Relaxed point defects in BaPd3Ga2 (P6/mmm)

Each is one defect in a periodic cell, named by the atoms that it adds and removes. Nearby atoms may have rearranged, and its site needn't be the most stable one. Unless it was free, the lattice is the bulk crystal's, which may come from another functional.

One Ba vacancy (Ba8Ga18Pd27), relaxed in r2SCAN:
53
Lattice="-8.727 -5.0385 0 8.727 -5.0385 0 0 0 11.8312" pbc="T T T"
Ga 0 -6.973 0
Ba -2.909 -5.039 0
Ba 2.909 -5.039 0
Ga -6.038 -3.486 0
Ga 6.038 -3.486 0
Ga 0 -3.104 0
Ga -2.689 -1.552 0
Ga 2.689 -1.552 0
Pd 0 -5.039 1.857
Pd -4.363 -2.519 1.857
Pd 4.363 -2.519 1.857
Pd -1.479 -7.516 2.015
Pd 1.479 -7.516 2.015
Pd -5.769 -5.039 2.015
Pd 5.769 -5.039 2.015
Pd -1.479 -2.561 2.015
Pd 1.479 -2.561 2.015
Ba 0 0 3.599
Ga 0 -6.685 3.947
Ga 0 -3.392 3.947
Ga -5.79 -3.343 3.947
Ga 5.79 -3.343 3.947
Ga -2.937 -1.696 3.947
Ga 2.937 -1.696 3.947
Ba -2.909 -5.039 3.952
Ba 2.909 -5.039 3.952
Pd -1.444 -7.576 5.916
Pd 1.444 -7.576 5.916
Pd -5.839 -5.039 5.916
Pd 0 -5.039 5.916
Pd 5.839 -5.039 5.916
Pd -4.363 -2.519 5.916
Pd -1.444 -2.501 5.916
Pd 1.444 -2.501 5.916
Pd 4.363 -2.519 5.916
Ga 0 -6.685 7.884
Ba -2.909 -5.039 7.879
Ba 2.909 -5.039 7.879
Ga 0 -3.392 7.884
Ga -5.79 -3.343 7.884
Ga 5.79 -3.343 7.884
Ga -2.937 -1.696 7.884
Ga 2.937 -1.696 7.884
Ba 0 0 8.233
Pd -1.479 -7.516 9.817
Pd 1.479 -7.516 9.817
Pd -5.769 -5.039 9.817
Pd 5.769 -5.039 9.817
Pd -1.479 -2.561 9.817
Pd 1.479 -2.561 9.817
Pd 0 -5.039 9.975
Pd -4.363 -2.519 9.975
Pd 4.363 -2.519 9.975

One Pd vacancy (Ba9Ga18Pd26), relaxed in r2SCAN:
53
Lattice="-8.727 -5.0385 0 8.727 -5.0385 0 0 0 11.8312" pbc="T T T"
Ga 2.909 -8.366 0.027
Ba -8.71 -5.039 0.008
Ba -2.926 -5.039 0.008
Ba 2.909 -5.039 0.009
Ga 2.909 -1.711 0.027
Pd -1.454 -7.558 1.972
Pd 1.477 -7.521 1.972
Pd 4.341 -7.521 1.972
Pd -0.052 -5.039 1.972
Pd 5.87 -5.039 1.972
Pd 1.477 -2.556 1.972
Pd 4.341 -2.556 1.972
Pd -1.454 -2.519 1.972
Ga -2.899 -8.39 3.947
Ga 2.909 -8.366 3.917
Ga -0.01 -6.725 3.947
Ba -8.71 -5.039 3.936
Ba -2.926 -5.039 3.936
Ba 2.909 -5.039 3.935
Ga -0.01 -3.352 3.947
Ga -2.899 -1.687 3.947
Ga 2.909 -1.711 3.917
Pd -5.818 -5.039 5.787
Pd -4.364 -7.556 5.943
Pd -1.454 -7.558 5.928
Pd 1.455 -7.559 5.943
Pd 0.003 -5.039 5.896
Pd 5.815 -5.039 5.896
Pd -4.364 -2.521 5.943
Pd -1.454 -2.519 5.928
Pd 1.455 -2.518 5.943
Ga -0.001 -6.705 7.887
Ga 5.819 -6.705 7.887
Ga -5.818 -6.644 7.887
Ba -2.902 -5.039 7.887
Ba 2.909 -5.039 7.887
Ba 8.72 -5.039 7.887
Ga -5.818 -3.433 7.887
Ga -0.001 -3.372 7.887
Ga 5.819 -3.372 7.887
Pd -4.364 -7.556 9.832
Pd -1.454 -7.558 9.847
Pd 1.455 -7.559 9.832
Pd -4.364 -2.521 9.832
Pd -1.454 -2.519 9.847
Pd 1.455 -2.518 9.832
Pd 0.003 -5.039 9.879
Pd 5.815 -5.039 9.879
Pd -5.818 -5.039 9.988
Ga -2.899 -8.39 11.828
Ga -0.01 -6.725 11.828
Ga -0.01 -3.352 11.828
Ga -2.899 -1.687 11.828

One Ga vacancy (Ba9Ga17Pd27), relaxed in r2SCAN:
53
Lattice="-8.727 -5.0385 0 8.727 -5.0385 0 0 0 11.8312" pbc="T T T"
Ba 0 -9.825 0
Ba -2.691 -5.164 0
Ba 2.691 -5.164 0
Ga -5.717 -3.417 0
Ga 5.717 -3.417 0
Ga 0 -3.242 0
Ga -2.909 -1.68 0
Ga 2.909 -1.68 0
Pd -1.478 -7.571 2.001
Pd 1.478 -7.571 2.001
Pd -5.795 -5.046 1.972
Pd 0 -5.011 2.001
Pd 5.795 -5.046 1.972
Pd -4.346 -2.535 1.972
Pd -1.45 -2.496 1.972
Pd 1.45 -2.496 1.972
Pd 4.346 -2.535 1.972
Ba 0 -10.073 3.929
Ga 0 -6.718 3.917
Ba -2.906 -5.04 3.929
Ba 2.906 -5.04 3.929
Ga -5.813 -3.362 3.95
Ga 0 -3.353 3.95
Ga 5.813 -3.362 3.95
Ga -2.909 -1.68 3.946
Ga 2.909 -1.68 3.946
Pd -4.364 -7.556 5.916
Pd -1.45 -7.555 5.916
Pd 1.45 -7.555 5.916
Pd 4.364 -7.556 5.916
Pd -5.819 -5.04 5.916
Pd 0 -5.044 5.916
Pd 5.819 -5.04 5.916
Pd -1.457 -2.52 5.916
Pd 1.457 -2.52 5.916
Ba 0 -10.073 7.902
Ga 0 -6.718 7.914
Ba -2.906 -5.04 7.902
Ba 2.906 -5.04 7.902
Ga -5.813 -3.362 7.882
Ga 0 -3.353 7.882
Ga 5.813 -3.362 7.882
Ga -2.909 -1.68 7.885
Ga 2.909 -1.68 7.885
Pd -1.478 -7.571 9.83
Pd 1.478 -7.571 9.83
Pd 0 -5.011 9.83
Pd -5.795 -5.046 9.86
Pd 5.795 -5.046 9.86
Pd -4.346 -2.535 9.86
Pd -1.45 -2.496 9.86
Pd 1.45 -2.496 9.86
Pd 4.346 -2.535 9.86
